Relaxed structures from a DFT study of Ruddlesden-Popper Sr3Ti2O7 with 2 La for Sr and 2 Sc for Ti in 2 formula units; lowest arrangement found, stress-free

They can include metastable forms, forms that only their symmetry keeps from distorting, and reference structures, such as a clean host or a free molecule. Many lattices were held, and may come from another functional. Learned potentials proposed many of the starting structures, and made any amorphous part.

A crystal, started in the Ruddlesden–Popper n = 2 structure (LaScSr2TiO7), loosely relaxed in PBEsol with the lattice free:
{"group": "P2_1", "cell": {"a": 5.646, "b": 5.608, "c": 10.484, "beta": 105.38}, "sites": [["La", "2a", 0.4538, 0.993, 0.8655], ["O", "2a", 0.1037, 0.7609, 0.7195], ["O", "2a", 0.1128, 0.2392, 0.7249], ["O", "2a", 0.1163, 0.4973, 0.1068], ["O", "2a", 0.1914, 0.506, 0.4929], ["O", "2a", 0.4019, 0.7465, 0.3165], ["O", "2a", 0.4068, 0.2626, 0.3219], ["O", "2a", 0.4965, 0.529, 0.9085], ["Sc", "2a", 0.3447, 0.5022, 0.6943], ["Sr", "2a", 0.0768, 0.0043, 0.1302], ["Sr", "2a", 0.2573, 0.0036, 0.4985], ["Ti", "2a", 0.1459, 0.5024, 0.3059]]}

A crystal, started in the Ruddlesden–Popper n = 2 structure (LaScSr2TiO7), loosely relaxed in PBEsol with the lattice free:
{"group": "P-1", "cell": {"a": 5.571, "b": 5.675, "c": 10.511, "alpha": 105.36, "beta": 90.03, "gamma": 90.31}, "sites": [["La", "2i", 0.2354, 0.9558, 0.3682], ["O", "2i", 0.0032, 0.9234, 0.8244], ["O", "2i", 0.0057, 0.3808, 0.7849], ["O", "2i", 0.2261, 0.0037, 0.5961], ["O", "2i", 0.2426, 0.3812, 0.3988], ["O", "2i", 0.267, 0.3028, 0.9929], ["O", "2i", 0.491, 0.9137, 0.8157], ["O", "2i", 0.4985, 0.6346, 0.2293], ["Sc", "2i", 0.251, 0.3544, 0.1976], ["Sr", "2i", 0.2471, 0.5781, 0.6316], ["Sr", "2i", 0.2478, 0.7582, 0.0006], ["Ti", "2i", 0.2545, 0.1596, 0.8108]]}

A crystal, started in the Ruddlesden–Popper n = 2 structure (2 La, 14 O, 2 Sc, 4 Sr and 2 Ti atoms), loosely relaxed in PBEsol with the lattice free:
24
Lattice="3.9756 4.0083 -0.0011 3.9501 -3.9828 0.0053 -1.9933 -1.9957 -10.125" pbc="T T T"
Sr -0.025 -0.06 -10.116
O 2.285 -1.934 -10.041
O 0.039 -2.031 -8.352
O 1.94 -3.932 -8.158
Ti 1.995 -1.988 -8.2
Sc 5.882 -1.977 -8.126
O 1.94 -0.069 -8.014
O 3.859 -1.922 -7.75
Sr -0.047 -0.084 -6.368
La 3.921 0.176 -6.409
O 2.318 1.976 -6.077
O 1.667 -2.162 -6
O 3.68 -0.196 -4.104
O 0.308 -0.007 -3.95
La 1.933 -1.839 -3.702
Sr 1.942 1.927 -3.711
O 5.988 0.1 -2.331
O 3.955 2.046 -2.082
Sc 3.974 0.007 -1.969
Ti 3.896 -3.981 -1.947
O 3.951 -2.05 -1.907
O 1.925 -0.041 -1.744
O 7.597 -0.088 -0.058
Sr 1.974 -1.982 -0.003

A crystal, started in the Ruddlesden–Popper n = 2 structure (2 La, 14 O, 2 Sc, 4 Sr and 2 Ti atoms), loosely relaxed in PBEsol with the lattice free:
24
Lattice="4.0023 3.9837 -0.0012 3.9679 -3.9496 -0.0042 -1.9942 -1.9956 -10.1356" pbc="T T T"
O 2.133 -5.636 -10.117
Sr 0.081 0.05 -10.06
Sr 0.004 -3.936 -10.041
O 2.043 0.096 -8.355
O 4.084 -1.935 -8.31
Ti 6.027 -1.886 -8.182
O -0.014 -1.959 -8.084
Sc 2.035 -1.954 -8.13
O 2.016 -3.984 -7.964
Sr 3.974 0.022 -6.457
Sr 0.11 0.075 -6.468
O 1.922 1.867 -6.113
O 2.199 -1.785 -6.038
O -0.044 -0.364 -4.089
O 4.114 0.456 -4.067
La 1.891 -1.948 -3.778
La 2.199 2.036 -3.802
O 4.035 -1.861 -2.467
O 2.099 0.053 -2.236
Sc 4.02 -3.88 -1.973
O 5.964 0.061 -2.044
Ti 4.029 0.026 -1.948
O 4.032 1.976 -1.791
O 3.927 -0.246 -0.127

A crystal, started in the Ruddlesden–Popper n = 2 structure (LaScSr2TiO7), relaxed in PBEsol with the lattice free:
{"group": "P-1", "cell": {"a": 5.617, "b": 5.641, "c": 10.483, "alpha": 74.63, "beta": 89.85, "gamma": 89.65}, "sites": [["La", "2i", 0.2323, 0.5462, 0.3651], ["O", "2i", 0.0051, 0.9008, 0.2121], ["O", "2i", 0.0095, 0.4097, 0.1754], ["O", "2i", 0.2217, 0.4945, 0.5924], ["O", "2i", 0.2357, 0.1151, 0.3931], ["O", "2i", 0.2727, 0.1932, 0.0073], ["O", "2i", 0.4832, 0.8836, 0.2306], ["O", "2i", 0.4933, 0.3986, 0.1876], ["Sc", "2i", 0.255, 0.3446, 0.8059], ["Sr", "2i", 0.2452, 0.9236, 0.6304], ["Sr", "2i", 0.2487, 0.7434, 0.9983], ["Ti", "2i", 0.2515, 0.146, 0.1941]]}

A crystal, started in the Ruddlesden–Popper n = 2 structure (LaScSr2TiO7), relaxed in r2SCAN+rVV10 with the lattice free:
{"group": "P-1", "cell": {"a": 5.615, "b": 5.646, "c": 10.544, "alpha": 74.66, "beta": 89.96, "gamma": 89.89}, "sites": [["La", "2i", 0.2444, 0.5477, 0.3657], ["O", "2i", 0.0088, 0.4055, 0.1798], ["O", "2i", 0.0088, 0.8962, 0.2166], ["O", "2i", 0.2411, 0.4923, 0.5924], ["O", "2i", 0.2458, 0.1119, 0.3928], ["O", "2i", 0.2572, 0.196, 0.0072], ["O", "2i", 0.4871, 0.8903, 0.2224], ["O", "2i", 0.4925, 0.4016, 0.1837], ["Sc", "2i", 0.2516, 0.3448, 0.8064], ["Sr", "2i", 0.2489, 0.9251, 0.6304], ["Sr", "2i", 0.2496, 0.7441, 0.9983], ["Ti", "2i", 0.2504, 0.1473, 0.1933]]}

A crystal, started in the Ruddlesden–Popper n = 2 structure (LaScSr2TiO7), relaxed in LDA with the lattice free:
{"group": "P-1", "cell": {"a": 5.559, "b": 5.591, "c": 10.393, "alpha": 74.61, "beta": 89.88, "gamma": 89.61}, "sites": [["La", "2i", 0.2345, 0.5474, 0.3651], ["O", "2i", 0.0056, 0.9005, 0.2119], ["O", "2i", 0.0094, 0.4094, 0.175], ["O", "2i", 0.2235, 0.4944, 0.593], ["O", "2i", 0.236, 0.1135, 0.3932], ["O", "2i", 0.2733, 0.1923, 0.007], ["O", "2i", 0.4845, 0.8843, 0.2304], ["O", "2i", 0.4932, 0.3992, 0.1872], ["Sc", "2i", 0.2545, 0.3444, 0.8062], ["Sr", "2i", 0.245, 0.9235, 0.6307], ["Sr", "2i", 0.249, 0.7439, 0.998], ["Ti", "2i", 0.2516, 0.1464, 0.1939]]}
